Relaxed structures from a DFT study of a free-standing 1.07 nm diameter [0001] nanowire of TaN (P-6m2); 24 atoms per repeat

They can include metastable forms, forms that only their symmetry keeps from distorting, and reference structures, such as a clean host or a free molecule. Many lattices were held, and may come from another functional.

A wire (12 N and 12 Ta atoms), relaxed in PBEsol:
24
Lattice="2.8862 0 0 0 20 0 0 -10 17.3205" pbc="T F F"
N 1.443 3.506 4.643
N 1.443 6.494 4.643
Ta 0 2.206 5.344
Ta 0 5 5.254
Ta 0 7.794 5.344
N 1.443 2.088 6.979
N 1.443 5 6.98
N 1.443 7.912 6.979
Ta 0 3.544 7.82
Ta 0 6.456 7.82
Ta 0 0.731 7.899
Ta 0 9.269 7.899
N 1.443 0.774 9.375
N 1.443 9.226 9.376
N 1.443 3.545 9.501
N 1.443 6.455 9.501
Ta 0 5 10.342
Ta 0 2.05 10.363
Ta 0 7.949 10.363
N 1.443 2.267 11.963
N 1.443 5 12.023
N 1.443 7.733 11.963
Ta 0 3.525 12.738
Ta 0 6.475 12.738

A wire (12 N and 12 Ta atoms), relaxed in r2SCAN:
24
Lattice="2.8862 0 0 0 20 0 0 -10 17.3205" pbc="T F F"
N 1.443 3.52 4.597
N 1.443 6.48 4.597
Ta 0 5 5.236
Ta 0 2.195 5.305
Ta 0 7.805 5.305
N 1.443 2.063 6.964
N 1.443 5 6.972
N 1.443 7.938 6.964
Ta 0 3.536 7.816
Ta 0 6.462 7.816
Ta 0 0.691 7.909
Ta 0 9.307 7.91
N 1.443 0.74 9.41
N 1.443 9.259 9.411
N 1.443 3.538 9.504
N 1.443 6.461 9.504
Ta 0 5 10.35
Ta 0 2.034 10.373
Ta 0 7.964 10.371
N 1.443 2.222 11.973
N 1.443 7.78 11.973
N 1.443 5.002 12.054
Ta 0 3.497 12.768
Ta 0 6.505 12.766
